Relaxed surfaces of SrMn2F6 (Pnma)

Miller indices refer to the conventional cell with roughly a = 11.6 Å, b = 7.9 Å, c = 5.6 Å. A slab's termination, or an adsorbate's site, needn't be the most stable one. Unless it was free, the lattice is the bulk crystal's, which may come from another functional.

A (201) slab (72 F, 24 Mn and 12 Sr atoms), relaxed in r2SCAN+rVV10+U:
108
Lattice="7.8748 0 0 0 16.1078 0 0 0 27.3749" pbc="T T F"
F 0.35 0.929 7.818
F 3.588 0.928 7.817
F 1.968 3.55 7.751
F 5.907 15.077 7.862
Mn 0.094 2.803 8.404
Mn 3.843 2.802 8.403
Sr 1.969 6.057 8.383
Mn 4.015 15.197 8.551
Mn 7.798 15.198 8.551
F 5.906 2.461 8.731
F 1.969 14.725 8.84
F 4.07 4.82 8.874
F 7.742 4.82 8.874
F 0.468 7.784 8.87
F 3.47 7.784 8.87
F 4.128 13.077 8.856
F 7.685 13.077 8.857
Sr 5.906 11.655 9.649
Sr 1.969 12.53 9.923
F 5.906 9.241 10.213
F 0.321 2.655 10.479
F 3.616 2.655 10.479
F 0.292 10.764 10.483
F 3.646 10.764 10.483
F 4.462 15.847 10.467
F 7.35 15.848 10.467
F 1.968 5.249 10.646
Mn 0.018 8.595 10.635
Mn 3.92 8.595 10.635
Mn 4.021 4.887 10.997
Mn 7.791 4.887 10.997
Sr 5.906 1.658 11.113
F 5.906 4.103 11.292
F 1.969 8.395 11.404
F 4.469 6.793 11.632
F 7.343 6.794 11.632
F 0.521 13.188 11.783
F 3.417 13.188 11.783
F 5.906 11.734 12.006
F 1.969 15.828 11.997
Sr 1.969 2.177 12.247
Mn 0.049 15.115 12.339
Mn 3.889 15.115 12.339
Mn 3.958 11.349 12.66
Mn 7.855 11.349 12.66
F 0.488 4.065 12.847
F 3.449 4.065 12.847
F 4.249 9.262 12.811
F 7.563 9.262 12.811
F 5.906 14.707 12.794
F 4.253 1.131 12.915
F 7.559 1.131 12.914
F 1.969 10.908 13.108
Sr 5.906 7.561 13.529
Sr 1.969 8.547 13.846
F 5.906 5.2 14.267
F 4.426 12.043 14.528
F 7.387 12.043 14.528
F 0.316 14.977 14.46
F 3.622 14.977 14.46
F 1.969 1.4 14.581
F 0.311 6.846 14.564
F 3.626 6.846 14.564
Mn 0.02 4.759 14.715
Mn 3.917 4.759 14.715
Mn 3.986 0.993 15.036
Mn 7.826 0.993 15.036
Sr 5.906 13.931 15.128
F 5.906 0.28 15.378
F 1.969 4.374 15.369
F 4.458 2.92 15.592
F 7.353 2.92 15.591
F 0.532 9.314 15.743
F 3.406 9.314 15.743
F 5.906 7.713 15.971
F 1.969 12.005 16.083
Sr 1.969 14.45 16.262
Mn 0.084 11.22 16.378
Mn 3.854 11.221 16.378
Mn 3.955 7.513 16.74
Mn 7.857 7.513 16.74
F 5.906 10.859 16.729
F 0.525 0.26 16.908
F 3.412 0.26 16.908
F 4.229 5.344 16.891
F 7.583 5.344 16.892
F 4.259 13.453 16.896
F 7.554 13.453 16.896
F 1.969 6.867 17.162
Sr 5.906 3.578 17.451
Sr 1.969 4.453 17.726
F 5.906 1.383 18.534
F 0.19 3.031 18.518
F 3.747 3.031 18.518
F 4.405 8.324 18.505
F 7.407 8.324 18.505
F 0.132 11.287 18.501
F 3.805 11.288 18.501
F 1.969 13.647 18.644
Mn 0.077 0.91 18.824
Mn 3.859 0.91 18.824
Sr 5.906 10.051 18.991
Mn 4.032 13.306 18.972
Mn 7.781 13.305 18.971
F 1.968 1.031 19.513
F 5.906 12.558 19.624
F 4.287 15.18 19.558
F 7.525 15.179 19.557

A (301) slab (96 F, 32 Mn and 16 Sr atoms), relaxed in r2SCAN+rVV10+U:
144
Lattice="7.8748 0 0 0 20.3537 0 0 0 28.1452" pbc="T T F"
F 0.198 16.738 8.085
F 3.738 16.737 8.086
F 5.906 4.667 8.225
F 0.073 12.816 8.335
F 3.864 12.815 8.336
F 0.383 6.582 8.524
F 3.554 6.582 8.523
F 4.129 2.5 8.804
F 7.683 2.5 8.804
Mn 4.008 4.64 8.905
Mn 7.804 4.639 8.905
Mn 0.059 14.876 8.9
Mn 3.877 14.875 8.901
F 1.969 9.251 8.953
F 5.906 14.468 8.971
F 1.969 4.1 9.13
Sr 5.906 0.927 9.267
F 5.906 18.764 9.263
Mn 0.108 8.352 9.362
Mn 3.829 8.352 9.362
F 1.968 14.431 9.519
F 5.906 7.935 9.616
Sr 1.968 11.856 9.65
Sr 5.906 12.157 9.633
Mn 3.947 18.028 9.647
Mn 7.864 18.028 9.647
Sr 1.969 1.713 9.73
F 0.263 20.225 9.856
F 3.674 20.225 9.856
F 4.269 10.284 10.085
F 7.544 10.284 10.085
F 1.968 17.904 10.271
F 4.309 16.123 10.554
F 7.502 16.123 10.553
F 4.466 4.975 10.903
F 7.346 4.975 10.903
F 0.052 12.816 10.963
F 3.884 12.817 10.962
F 0.331 7.886 11.392
F 3.607 7.886 11.392
F 5.906 0.581 11.603
F 0.508 2.043 11.674
F 3.429 2.043 11.674
F 1.969 10.436 11.786
Sr 5.906 6.781 11.856
F 4.27 18.398 11.886
F 7.542 18.398 11.885
Mn 3.971 0.081 12.206
Mn 7.841 0.081 12.206
F 5.907 9.214 12.339
Mn 3.954 9.967 12.273
Mn 7.859 9.967 12.274
Sr 5.906 16.562 12.315
F 1.969 4.601 12.386
F 5.906 14.11 12.474
F 1.968 19.946 12.481
Mn 0.035 3.85 12.568
Mn 3.902 3.85 12.568
Sr 1.969 17.457 12.691
Mn 0.015 13.57 12.843
Mn 3.922 13.57 12.843
F 5.906 3.321 12.951
Sr 1.969 6.987 13.033
F 0.327 15.67 13.159
F 3.61 15.67 13.159
F 1.969 13.159 13.386
F 4.255 5.848 13.524
F 7.558 5.848 13.524
F 4.456 11.57 13.45
F 7.357 11.57 13.451
F 0.51 8.777 13.95
F 3.429 8.777 13.95
F 4.446 0.35 14.195
F 7.365 0.35 14.195
F 0.317 3.279 14.622
F 3.62 3.279 14.622
F 0.518 17.911 14.694
F 3.419 17.911 14.695
F 5.906 16.322 14.759
F 4.264 13.811 14.986
F 7.548 13.811 14.987
Sr 5.906 2.141 15.112
F 1.969 5.806 15.195
Mn 3.952 15.911 15.302
Mn 7.86 15.911 15.302
Sr 5.906 12.024 15.454
Mn 3.973 5.277 15.578
Mn 7.84 5.277 15.577
F 5.906 9.535 15.664
F 1.969 15.371 15.671
F 5.906 4.527 15.759
Sr 1.969 12.919 15.83
F 1.968 20.267 15.806
Mn 0.034 9.046 15.94
Mn 3.904 9.046 15.94
Mn 0.016 19.514 15.872
Mn 3.921 19.514 15.872
Sr 1.969 2.347 16.289
F 0.333 11.083 16.26
F 3.605 11.083 16.26
F 5.906 19.046 16.359
F 4.446 7.084 16.471
F 7.366 7.084 16.471
F 1.969 8.546 16.542
F 4.268 1.241 16.753
F 7.544 1.241 16.753
F 0.529 4.152 17.242
F 3.409 4.152 17.243
F 3.99 16.664 17.183
F 7.822 16.665 17.182
F 0.373 13.358 17.592
F 3.566 13.358 17.592
F 5.906 11.577 17.874
F 0.331 19.197 18.061
F 3.605 19.197 18.06
F 4.201 9.256 18.289
F 7.612 9.256 18.289
Sr 5.906 7.415 18.415
F 1.969 1.193 18.529
Mn 0.011 11.453 18.498
Mn 3.927 11.453 18.499
Sr 1.969 17.324 18.512
Sr 5.907 17.625 18.495
F 5.907 15.05 18.626
Mn 4.046 0.775 18.783
Mn 7.766 0.776 18.783
Sr 1.969 8.201 18.878
F 1.969 10.717 18.882
F 5.906 5.027 19.015
Mn 0.071 4.488 19.24
Mn 3.867 4.488 19.241
Mn 3.997 14.606 19.244
Mn 7.816 14.605 19.245
F 1.969 15.013 19.174
F 5.906 20.231 19.192
F 0.192 6.628 19.341
F 3.746 6.627 19.342
F 4.321 2.545 19.622
F 7.491 2.546 19.622
F 4.011 16.666 19.809
F 7.802 16.665 19.81
F 1.969 4.461 19.921
F 4.137 12.744 20.059
F 7.677 12.743 20.06

A (101) slab (72 F, 24 Mn and 12 Sr atoms), relaxed in r2SCAN+rVV10+U:
108
Lattice="7.8748 0 0 0 12.9064 0 0 0 29.8448" pbc="T T F"
F 1.964 3.992 7.882
F 5.902 2.867 8.218
Mn 0.006 3.458 8.372
Mn 3.923 3.459 8.372
F 4.289 5.403 8.425
F 7.512 5.402 8.425
F 1.965 10.337 8.541
F 0.275 7.924 8.573
F 3.652 7.925 8.574
F 0.275 1.48 8.703
F 3.654 1.48 8.702
F 5.902 9.359 8.976
Sr 1.964 6.3 9.08
Mn 0.08 9.842 9.066
Mn 3.851 9.843 9.065
Sr 5.901 6.895 9.512
Sr 5.902 0.771 9.567
F 4.431 11.754 9.569
F 7.372 11.752 9.569
F 0.548 3.566 10.405
F 3.379 3.568 10.404
Sr 1.965 1.522 10.488
F 0.372 6.587 10.994
F 3.559 6.589 10.995
F 5.903 4.957 11.212
F 0.357 9.576 11.199
F 3.573 9.576 11.2
F 1.965 12.099 11.154
F 4.285 0.886 11.498
F 7.522 0.886 11.498
Mn 0.027 11.601 11.601
Mn 3.904 11.601 11.601
F 5.905 7.901 11.839
Mn 3.959 4.767 11.978
Mn 7.847 4.766 11.979
F 5.903 11.279 12.077
Mn 3.95 8.011 12.599
Mn 7.86 8.01 12.599
F 1.966 4.673 12.684
F 1.967 1.523 13.033
F 1.967 7.751 13.303
F 4.49 3.392 13.459
F 7.318 3.391 13.46
Mn 4.008 1.417 13.588
Mn 7.802 1.416 13.589
F 0.271 12.104 13.61
F 3.665 12.105 13.61
F 4.257 6.121 13.689
F 7.553 6.121 13.689
F 5.905 0.748 14.069
F 4.42 9.25 14.225
F 7.393 9.251 14.225
Sr 5.906 11.225 14.493
Sr 1.969 5.786 14.838
Sr 5.906 4.721 15.006
Sr 1.969 12.189 15.352
F 0.482 1.256 15.62
F 3.455 1.257 15.62
F 1.97 9.759 15.776
F 0.322 4.387 16.156
F 3.618 4.386 16.156
F 4.21 11.309 16.235
F 7.604 11.31 16.235
Mn 0.073 9.091 16.256
Mn 3.867 9.09 16.257
F 0.557 7.117 16.385
F 3.385 7.116 16.385
F 5.908 2.757 16.542
F 5.908 8.984 16.812
Mn 0.015 2.497 17.246
Mn 3.925 2.497 17.246
F 5.909 5.834 17.161
F 1.972 12.134 17.767
Mn 0.028 5.741 17.866
Mn 3.916 5.741 17.867
F 1.97 2.607 18.006
Mn 3.971 11.813 18.244
Mn 7.848 11.813 18.244
F 0.353 9.622 18.346
F 3.59 9.621 18.347
F 4.302 0.932 18.645
F 7.517 0.932 18.646
F 1.972 5.55 18.633
F 5.909 11.315 18.691
F 4.315 3.919 18.85
F 7.503 3.92 18.851
F 4.496 6.939 19.441
F 7.327 6.941 19.44
Sr 5.91 8.985 19.357
Sr 1.974 3.612 20.333
Sr 1.973 9.736 20.278
F 0.503 11.662 20.276
F 3.444 11.66 20.276
Mn 4.024 0.664 20.78
Mn 7.795 0.665 20.779
Sr 5.911 4.207 20.765
F 1.973 1.149 20.868
F 4.22 9.027 21.143
F 7.6 9.028 21.142
F 5.91 0.17 21.304
F 4.223 2.582 21.27
F 7.6 2.583 21.272
F 0.363 5.106 21.42
F 3.586 5.104 21.42
Mn 3.952 7.049 21.473
Mn 7.869 7.05 21.473
F 1.973 7.64 21.626
F 5.911 6.515 21.963

A (010) slab (48 F, 16 Mn and 8 Sr atoms), relaxed in r2SCAN+rVV10+U:
72
Lattice="5.5644 0 0 0 11.6453 0 0 0 31.1497" pbc="T T F"
F 1.675 4.508 7.681
Sr 0.362 6.37 7.837
F 2.385 7.525 7.756
F 3.765 2.599 8.952
F 5.006 8.337 8.977
F 4.169 5.605 9.317
Mn 2.548 4.112 9.475
F 4.3 11.357 9.501
Mn 3.101 7.533 9.667
Mn 5.246 1.612 9.831
Mn 0.255 10.025 9.811
F 1.454 6.137 10.001
F 1.239 0.258 10.094
F 0.708 3.368 10.185
F 2.127 9.287 10.191
F 3.127 4.17 11.55
Sr 5.354 5.217 11.593
F 3.859 7.197 11.566
F 4.494 1.405 11.736
F 5.136 9.927 11.746
Sr 2.977 11.143 11.66
F 0.6 3.417 13.091
F 2.152 9.268 13.08
F 1.454 6.076 13.237
F 1.314 0.262 13.358
Mn 3.068 7.465 13.478
Mn 2.519 4.119 13.568
Mn 5.273 1.65 13.653
Mn 0.266 9.955 13.73
F 4.131 5.507 13.839
F 4.208 11.343 13.968
F 4.948 8.145 14.114
F 3.364 2.343 14.173
F 1.805 4.443 15.506
Sr 0.236 6.314 15.517
F 2.434 7.443 15.499
Sr 2.546 0.491 15.633
F 0.977 10.265 15.643
F 0.348 1.62 15.651
F 3.399 2.322 17.036
F 4.983 8.166 16.977
F 4.139 5.52 17.182
F 4.215 11.329 17.311
Mn 2.516 4.132 17.42
Mn 3.074 7.472 17.496
Mn 0.263 9.942 17.581
Mn 5.279 1.642 17.672
F 1.468 6.084 17.792
F 1.328 0.254 17.913
F 0.63 3.446 18.07
F 2.182 9.239 18.058
F 3.211 4.105 19.403
F 3.852 7.227 19.414
Sr 5.369 5.32 19.489
F 4.487 1.374 19.584
F 5.22 9.992 19.6
Sr 2.992 11.039 19.557
F 0.656 3.465 20.958
F 2.075 9.19 20.964
F 1.328 0.314 21.148
F 1.544 6.081 21.055
Mn 2.527 4.202 21.339
Mn 3.1 7.435 21.319
Mn 5.246 1.71 21.483
F 4.046 5.535 21.649
Mn 0.235 9.935 21.674
F 4.178 11.427 21.833
F 3.341 2.514 22.173
F 4.582 8.422 22.198
Sr 2.42 0.548 23.312
F 0.397 1.703 23.394
F 1.108 10.331 23.468

A (100) slab (24 F, 8 Mn and 4 Sr atoms), relaxed in r2SCAN+rVV10+U:
36
Lattice="5.5644 0 0 0 7.8748 0 0 0 25.9271" pbc="T T F"
F 3.398 4.365 7.852
F 3.398 7.448 7.852
F 0.373 5.906 8.302
Mn 5.203 3.97 8.502
Mn 5.203 7.841 8.501
F 4.787 1.968 8.655
Sr 2.542 5.907 9.473
F 1.289 0.297 9.763
F 1.289 3.641 9.763
F 4.217 4.255 10.424
F 4.218 7.558 10.424
Sr 3.012 1.969 10.486
F 0.966 5.906 11.384
F 5.184 1.969 11.708
Mn 0.293 3.975 11.769
Mn 0.293 7.838 11.769
F 2.208 0.545 12.366
F 2.207 3.393 12.366
F 4.99 4.482 13.561
F 4.989 7.33 13.561
Mn 3.075 0.038 14.158
Mn 3.076 3.901 14.158
F 2.402 5.906 14.219
F 3.748 1.969 14.543
Sr 0.23 5.906 15.441
F 1.435 0.317 15.503
F 1.435 3.62 15.503
F 4.071 4.234 16.164
F 4.071 7.578 16.164
Sr 5.324 1.969 16.454
F 2.005 5.906 17.272
Mn 2.421 0.033 17.425
Mn 2.42 3.904 17.426
F 3.156 1.968 17.625
F 0.616 0.427 18.075
F 0.616 3.511 18.076

A (100) slab (24 F, 8 Mn and 4 Sr atoms), relaxed in r2SCAN+rVV10+U with the first 13 atoms held:
36
Lattice="5.5644 0 0 0 7.8748 0 0 0 26.2032" pbc="T T F"
F 4.965 4.457 11.688
F 4.965 7.355 11.688
Mn 3.055 0.041 12.371
Mn 3.055 3.896 12.371
F 2.422 5.906 12.393
F 3.774 1.969 12.681
Sr 0.224 5.906 13.523
F 1.443 0.305 13.755
F 1.443 3.632 13.755
F 4.121 4.243 14.325
F 4.121 7.57 14.325
Sr 5.34 1.969 14.557
F 1.791 5.906 15.399
F 1.466 0.167 8.014
F 1.466 3.771 8.015
Sr 2.627 5.906 8.262
F 4.184 4.157 8.526
F 4.184 7.656 8.527
Sr 2.948 1.969 8.786
F 0.837 5.907 9.739
Mn 0.231 0.003 9.837
Mn 0.231 3.935 9.837
F 5.159 1.969 9.858
F 2.154 0.51 10.592
F 2.154 3.429 10.591
F 3.109 1.969 15.625
Mn 2.508 3.983 15.719
Mn 2.508 7.83 15.719
F 0.561 0.46 16.381
F 0.56 3.477 16.381
F 3.358 4.182 17.55
F 3.358 7.63 17.55
Mn 5.233 0.009 18.14
Mn 5.233 3.928 18.14
F 0.035 5.906 18.536
F 5.317 1.969 18.753

A (101) slab (96 F, 32 Mn and 16 Sr atoms), relaxed in r2SCAN+rVV10+U with the first 44 atoms held:
144
Lattice="7.8748 0 0 0 12.9064 0 0 0 34.8654" pbc="T T F"
F 4.457 9.326 14.449
F 7.355 9.326 14.449
Sr 5.906 11.337 14.497
Sr 5.906 4.69 14.902
Sr 1.969 5.817 14.943
Sr 1.969 12.077 15.348
F 0.52 1.181 15.396
F 3.418 1.181 15.396
F 1.969 9.708 15.952
F 0.305 4.374 16.102
F 3.632 4.374 16.102
F 4.243 11.342 16.348
F 7.57 11.342 16.348
F 5.906 2.724 16.398
F 0.52 7.118 16.477
F 3.418 7.118 16.477
Mn 0.041 9.119 16.467
Mn 3.896 9.119 16.467
Mn 0.041 2.431 16.96
Mn 3.896 2.431 16.96
F 5.906 8.867 17.048
F 5.906 5.708 17.124
F 1.969 2.4 17.741
F 1.969 12.148 17.818
Mn 3.979 5.678 17.906
Mn 7.834 5.678 17.906
F 4.457 0.991 18.388
F 7.355 0.991 18.388
Mn 3.979 11.895 18.399
Mn 7.834 11.895 18.399
F 1.969 5.384 18.467
F 0.305 9.673 18.518
F 3.632 9.673 18.518
F 4.243 3.734 18.764
F 7.57 3.734 18.764
F 5.906 11.306 18.913
F 4.457 6.927 19.469
F 7.355 6.927 19.469
Sr 5.906 8.938 19.518
Sr 5.906 2.291 19.923
Sr 1.969 3.418 19.964
Sr 1.969 9.678 20.369
F 0.52 11.689 20.417
F 3.418 11.689 20.417
F 1.968 4.073 7.927
F 5.906 2.937 8.211
Mn 0.005 3.524 8.395
Mn 3.931 3.524 8.395
F 0.268 1.526 8.592
F 3.669 1.526 8.592
F 4.306 5.453 8.551
F 7.506 5.453 8.551
F 0.276 7.942 8.57
F 3.66 7.942 8.57
F 1.968 10.342 8.577
F 5.905 9.37 9.079
Mn 0.087 9.838 9.096
Mn 3.849 9.838 9.097
Sr 1.968 6.363 9.156
Sr 5.906 0.772 9.44
F 4.429 11.763 9.505
F 7.383 11.763 9.506
Sr 5.906 6.948 9.644
Sr 1.968 1.496 10.349
F 0.55 3.559 10.43
F 3.387 3.559 10.43
F 0.365 6.68 11.068
F 3.572 6.68 11.068
F 1.969 12.094 11.097
F 0.349 9.573 11.246
F 3.588 9.574 11.246
F 5.906 5.022 11.31
F 4.298 0.867 11.367
F 7.514 0.866 11.367
Mn 3.918 11.607 11.55
Mn 0.02 11.607 11.55
Mn 0.011 4.823 11.984
Mn 3.926 4.823 11.985
F 5.906 7.976 12.001
F 5.906 11.271 12.067
F 1.969 4.762 12.733
F 1.969 1.598 12.824
Mn 3.961 8.092 12.763
Mn 7.851 8.092 12.763
Mn 3.983 1.414 13.411
Mn 7.829 1.414 13.411
F 4.467 3.394 13.406
F 7.346 3.394 13.406
F 1.969 7.837 13.416
F 0.292 12.086 13.554
F 3.645 12.086 13.554
F 4.241 6.157 13.731
F 7.571 6.157 13.731
F 5.906 0.806 13.901
F 1.969 7.303 20.965
F 0.304 1.952 21.134
F 3.634 1.952 21.134
F 4.23 8.928 21.311
F 7.582 8.928 21.311
F 5.906 0.271 21.45
F 0.529 4.714 21.46
F 3.408 4.714 21.46
Mn 0.046 6.694 21.454
Mn 3.892 6.694 21.454
F 5.906 6.51 22.042
Mn 0.024 0.017 22.102
Mn 3.914 0.017 22.102
F 5.906 3.346 22.132
F 1.969 9.744 22.799
F 1.969 0.132 22.864
Mn 3.949 3.285 22.881
Mn 7.864 3.285 22.881
Mn 3.957 9.408 23.316
Mn 7.854 9.408 23.315
F 0.36 7.242 23.499
F 3.577 7.242 23.499
F 1.969 3.086 23.555
F 4.286 11.441 23.619
F 7.526 11.441 23.62
F 4.303 1.428 23.798
F 7.51 1.429 23.798
F 5.906 8.921 23.769
F 4.488 4.55 24.435
F 7.325 4.55 24.436
Sr 5.907 6.612 24.516
Sr 1.969 1.16 25.222
Sr 1.969 7.336 25.426
F 0.492 9.252 25.36
F 3.446 9.252 25.36
Sr 5.907 1.746 25.71
Mn 4.026 11.177 25.769
Mn 7.788 11.177 25.769
F 1.97 11.644 25.787
F 4.215 0.166 26.296
F 7.599 0.166 26.295
F 0.369 2.655 26.315
F 3.569 2.655 26.315
F 4.206 6.583 26.273
F 7.607 6.583 26.274
F 5.907 10.673 26.289
Mn 3.943 4.584 26.47
Mn 7.87 4.584 26.471
F 1.969 5.171 26.655
F 5.907 4.035 26.938

A (301) slab (144 F, 48 Mn and 24 Sr atoms), relaxed in r2SCAN+rVV10+U with the first 68 atoms held:
216
Lattice="7.8748 0 0 0 20.3537 0 0 0 34.5125" pbc="T T F"
F 0.305 3.302 14.605
F 3.632 3.302 14.605
F 5.906 16.331 14.62
F 0.52 17.877 14.753
F 3.418 17.877 14.753
Sr 5.906 2.17 15.112
F 4.243 13.806 15.073
F 7.57 13.806 15.073
F 1.969 5.801 15.217
Mn 3.979 15.919 15.285
Mn 7.834 15.919 15.285
Sr 5.906 11.979 15.369
F 1.969 0.036 15.574
Mn 3.979 5.294 15.598
Mn 7.834 5.294 15.598
F 1.969 15.387 15.629
F 5.906 9.53 15.7
Mn 0.041 19.623 15.731
Mn 3.896 19.623 15.731
F 5.906 4.528 15.755
Mn 0.041 8.998 16.044
Mn 3.896 8.998 16.044
Sr 1.969 12.939 15.96
F 5.906 19.117 16.112
Sr 1.969 2.394 16.217
F 0.305 11.112 16.256
F 3.632 11.112 16.256
F 4.457 7.04 16.576
F 7.355 7.04 16.576
F 4.243 1.261 16.724
F 7.57 1.261 16.724
F 1.969 8.586 16.709
F 0.52 4.119 17.251
F 3.418 4.119 17.251
F 4.457 16.235 17.262
F 7.355 16.235 17.262
F 5.906 11.768 17.804
F 0.305 19.092 17.788
F 3.632 19.092 17.788
F 0.52 13.313 17.936
F 3.418 13.313 17.936
F 4.243 9.242 18.256
F 7.57 9.242 18.256
Sr 5.906 17.96 18.295
F 1.969 1.237 18.401
Mn 3.979 11.356 18.469
Mn 7.834 11.356 18.469
Sr 5.906 7.415 18.552
Mn 3.979 0.731 18.781
Mn 7.834 0.731 18.781
F 1.969 10.824 18.812
F 1.969 15.826 18.758
F 5.906 4.967 18.884
Mn 0.041 15.059 18.915
Mn 3.896 15.059 18.915
F 5.906 20.318 18.938
Sr 1.969 8.375 19.144
Mn 0.041 4.434 19.227
Mn 3.896 4.434 19.227
F 5.906 14.553 19.296
F 0.305 6.548 19.44
F 3.632 6.548 19.44
Sr 1.969 18.184 19.401
F 4.457 2.477 19.76
F 7.355 2.477 19.76
F 1.969 4.022 19.892
F 4.243 17.051 19.908
F 7.57 17.051 19.908
F 0.189 16.724 8.057
F 3.748 16.725 8.056
F 5.906 4.695 8.217
F 0.047 12.78 8.361
F 3.89 12.78 8.361
F 0.378 6.61 8.547
F 3.559 6.609 8.547
F 4.132 2.514 8.749
F 7.68 2.514 8.749
Mn 4.009 4.658 8.898
Mn 7.803 4.658 8.898
Mn 0.056 14.857 8.875
Mn 3.881 14.857 8.874
F 1.968 9.266 8.996
F 5.906 14.469 9.001
F 1.969 4.118 9.1
Sr 5.906 0.923 9.176
F 5.906 18.746 9.247
Mn 0.106 8.373 9.401
Mn 3.831 8.373 9.401
F 1.969 14.421 9.443
Mn -0.001 18.019 9.617
Mn 3.938 18.019 9.617
Sr 1.968 1.728 9.663
F 5.906 7.959 9.655
Sr 1.969 11.859 9.679
Sr 5.906 12.173 9.72
F 0.267 20.223 9.79
F 3.67 20.223 9.79
F 4.265 10.297 10.155
F 7.546 10.298 10.156
F 1.969 17.905 10.263
F 4.274 16.117 10.528
F 7.537 16.117 10.529
F 4.462 4.984 10.897
F 7.351 4.984 10.897
F 0.092 12.897 10.975
F 3.845 12.896 10.976
F 0.334 7.883 11.429
F 3.603 7.883 11.429
F 5.906 0.588 11.499
F 0.514 2.066 11.603
F 3.423 2.066 11.603
F 1.968 10.423 11.836
Sr 5.906 6.765 11.877
F 4.264 18.399 11.868
F 7.548 18.399 11.868
Mn 3.97 0.099 12.112
Mn 7.842 0.099 12.112
Sr 5.906 16.54 12.237
Mn 3.942 9.922 12.334
Mn 7.869 9.922 12.334
F 1.969 4.606 12.388
F 5.906 9.185 12.405
F 1.969 19.95 12.428
F 5.906 14.074 12.542
Mn 0.037 3.846 12.556
Mn 3.9 3.846 12.555
Sr 1.969 17.468 12.702
F 5.906 3.334 12.929
Mn 0.045 13.573 12.882
Mn 3.892 13.572 12.882
Sr 1.968 6.979 13.069
F 0.337 15.66 13.146
F 3.6 15.66 13.146
F 4.457 11.579 13.415
F 7.355 11.579 13.415
F 4.251 5.852 13.536
F 7.561 5.852 13.536
F 1.968 13.124 13.503
F 0.511 8.757 14.034
F 3.425 8.757 14.034
F 4.453 0.443 14.079
F 7.359 0.443 14.079
F 0.516 19.91 20.434
F 3.422 19.91 20.434
F 4.45 11.597 20.479
F 7.363 11.597 20.479
F 5.906 7.23 21.01
F 0.314 14.502 20.976
F 3.624 14.502 20.976
F 0.52 8.775 21.098
F 3.418 8.775 21.097
F 4.275 4.694 21.367
F 7.538 4.693 21.367
Sr 5.906 13.375 21.443
Mn 3.983 6.781 21.631
Mn 7.83 6.781 21.631
F 1.969 17.02 21.583
Sr 5.906 2.885 21.81
F 1.969 6.28 21.971
Mn 3.975 16.508 21.957
Mn 7.838 16.508 21.957
F 5.906 0.403 22.084
F 1.969 11.169 22.107
F 5.906 15.748 22.124
Mn 0.006 10.432 22.179
Mn 3.932 10.432 22.179
Sr 1.969 3.814 22.275
Mn 0.033 20.255 22.4
Mn 3.905 20.254 22.4
F 0.327 1.955 22.644
F 3.611 1.955 22.644
Sr 1.969 13.589 22.636
F 5.907 9.931 22.676
F 4.452 18.288 22.909
F 7.361 18.288 22.909
F 1.969 19.766 23.014
F 4.272 12.471 23.083
F 7.541 12.47 23.083
F 4.03 7.458 23.537
F 7.783 7.457 23.537
F 0.524 15.37 23.615
F 3.413 15.37 23.615
F 0.338 4.237 23.984
F 3.6 4.237 23.984
F 5.906 2.449 24.25
F 0.329 10.056 24.357
F 3.609 10.056 24.357
F 4.205 0.13 24.722
F 7.608 0.13 24.722
Sr 1.969 8.181 24.793
Sr 5.906 8.495 24.833
Sr 5.906 18.626 24.849
Mn 0.001 2.335 24.896
Mn 3.937 2.335 24.896
F 1.969 12.395 24.857
F 5.906 5.933 25.069
Mn 4.044 11.981 25.112
Mn 7.769 11.981 25.112
F 1.969 1.608 25.265
Sr 1.969 19.431 25.337
F 5.906 16.236 25.412
F 1.969 5.885 25.512
F 5.907 11.087 25.516
Mn 3.994 5.496 25.639
Mn 7.819 5.497 25.638
Mn 0.072 15.696 25.615
Mn 3.865 15.696 25.615
F 0.195 17.84 25.764
F 3.743 17.84 25.764
F 4.316 13.745 25.966
F 7.497 13.744 25.965
F 3.985 7.574 26.152
F 7.828 7.574 26.152
F 1.969 15.659 26.295
F 4.127 3.629 26.456
F 7.685 3.63 26.456
